Relaxed point defects in OHoI (P4/nmm)

Each is one defect in a periodic cell, named by the atoms that it adds and removes. Nearby atoms may have rearranged, and its site needn't be the most stable one. Unless it was free, the lattice is the bulk crystal's, which may come from another functional.

Ho in place of one I atom (Ho17I15O16, charge +1, atomic moments summing to 0.7 μB), relaxed in r2SCAN+rVV10:
48
Lattice="-7.7742 -7.7742 0 7.7742 -7.7742 0 0 -7.7742 9.1736" pbc="T T T"
O -2.899 -12.635 0.034
O 0.973 -12.629 0.026
O -4.859 -10.674 0.039
O -0.965 -10.695 0.026
O 2.916 -10.695 0.031
O -2.91 -8.745 0.024
O 0.97 -8.749 0.027
O 4.865 -8.737 0.014
O -4.84 -6.806 0.012
O -0.965 -6.81 0.028
O 2.916 -6.81 0.04
O -2.919 -4.854 0.036
O -0.961 -2.905 0.03
O 0.974 -1.002 -0.001
O 0.969 -4.856 0.057
Ho 0.967 -14.593 1.083
Ho -2.907 -10.684 1.079
Ho 0.971 -10.673 1.093
Ho 4.865 -10.676 1.077
Ho -2.894 -6.808 1.092
Ho 0.97 -6.808 1.105
Ho 4.849 -6.807 1.099
Ho 0.971 -2.922 1.115
I -4.83 -12.612 3.006
I 2.928 -12.635 3.021
I 2.933 -8.764 3.005
I -0.99 -8.749 3.002
I -0.985 -4.838 3.007
I -0.925 -16.478 3.088
I -0.94 -12.637 3.055
I -4.904 -8.69 3.09
Ho 1.06 -14.353 4.784
I 0.991 -11.029 6.117
I 0.987 -18.486 6.219
I -2.784 -14.525 6.188
I 4.6 -14.514 6.152
I 4.857 -10.652 6.238
I -2.884 -10.644 6.234
I 0.937 -6.93 6.196
Ho -0.963 -20.397 8.113
Ho -4.842 -16.521 8.119
Ho -0.938 -16.502 8.084
Ho 2.885 -16.509 8.103
Ho -0.953 -12.655 8.13
Ho -4.855 -12.626 8.117
Ho 2.9 -12.646 8.146
Ho -0.977 -8.754 8.115
O 6.785 -14.582 9.172

Ho in place of one I atom (Ho17I15O16, charge -1, atomic moments summing to 1.9 μB), relaxed in r2SCAN+rVV10:
48
Lattice="-7.7742 -7.7742 0 7.7742 -7.7742 0 0 -7.7742 9.1736" pbc="T T T"
O -2.905 -12.638 0.001
O 0.957 -12.63 0.02
O -4.876 -10.669 0.014
O 2.898 -10.71 0.014
O 0.952 -8.752 0.021
O -2.925 -8.739 0.001
O 4.869 -8.742 -0.001
O -4.868 -6.803 0.027
O -0.984 -6.803 0.02
O 2.924 -6.802 0.025
O 6.793 -6.803 -0.001
O -2.926 -4.868 0
O 0.953 -4.854 0.02
O 0.957 -0.976 0.019
Ho -2.916 -10.697 1.046
Ho 4.858 -10.684 1.046
Ho 0.955 -14.578 1.136
Ho 0.953 -10.682 1.073
Ho -2.916 -6.803 1.071
Ho 0.97 -6.803 1.055
Ho 4.856 -6.803 1.074
Ho 0.952 -2.923 1.073
I -0.97 -16.532 3.006
I -4.868 -12.635 2.972
I -0.965 -12.623 3.004
I 2.935 -12.629 3.005
I -4.836 -8.748 3.008
I -0.977 -8.744 2.973
I 2.905 -8.744 2.971
I -0.975 -4.861 2.972
Ho 1.583 -14.565 5.234
I 0.888 -18.425 6.188
I -2.952 -14.581 6.203
I 4.824 -14.579 6.169
I -2.972 -10.697 6.214
I 0.889 -10.73 6.183
I 4.802 -10.675 6.213
I 0.946 -6.805 6.206
Ho -0.975 -20.402 8.098
Ho -4.873 -16.518 8.113
Ho -0.947 -16.471 8.062
Ho 2.873 -16.491 8.074
Ho -0.947 -12.684 8.06
Ho 2.874 -12.661 8.074
Ho -4.873 -12.636 8.112
Ho -0.975 -8.752 8.097
O -0.974 -18.457 9.161
O -0.975 -10.696 9.16

Ho in place of one I atom (Ho17I15O16, charge -3, atomic moments summing to 0.6 μB), loosely relaxed in r2SCAN+rVV10:
48
Lattice="-7.7742 -7.7742 0 7.7742 -7.7742 0 0 -7.7742 9.1736" pbc="T T T"
O -0.957 -14.576 0.014
O 0.974 -12.637 0.01
O 0.979 -8.767 0.038
O -6.8 -8.744 0.014
O -4.853 -6.802 0.005
O 2.946 -6.803 0.044
O 0.977 -4.84 0.037
O -0.994 -6.801 0.067
Ho -2.92 -10.692 1.015
Ho 4.855 -10.689 1.014
Ho 0.974 -6.803 1.026
Ho 0.98 -14.577 1.119
Ho 0.977 -10.693 1.061
Ho -2.922 -6.802 1.071
Ho 4.87 -6.804 1.068
Ho 0.975 -2.914 1.062
I -0.947 -16.532 3.004
I -4.834 -12.632 2.971
I -0.958 -12.614 2.998
I 2.935 -12.618 2.977
I -4.841 -8.754 2.987
I -0.959 -8.753 2.971
I 2.948 -8.746 2.969
I -0.954 -4.848 2.971
Ho 0.664 -14.574 5.474
I 0.914 -18.511 6.233
I -2.885 -14.583 6.193
I 4.949 -14.574 6.218
I -2.923 -10.69 6.213
I 4.847 -10.696 6.209
I 0.914 -10.639 6.224
I 1.06 -6.803 6.211
Ho -0.911 -16.45 8.041
Ho 2.848 -16.44 8.032
Ho -0.912 -12.703 8.039
Ho 2.848 -12.712 8.03
Ho -0.966 -20.411 8.104
Ho -4.856 -16.522 8.099
Ho -4.855 -12.631 8.096
Ho -0.966 -8.741 8.105
O 2.904 -18.467 9.148
O 2.903 -10.688 9.149
O -0.96 -18.486 9.17
O -2.929 -16.517 9.164
O 4.873 -16.506 9.162
O -2.929 -12.639 9.162
O 4.871 -12.648 9.162
O -0.959 -10.668 9.17
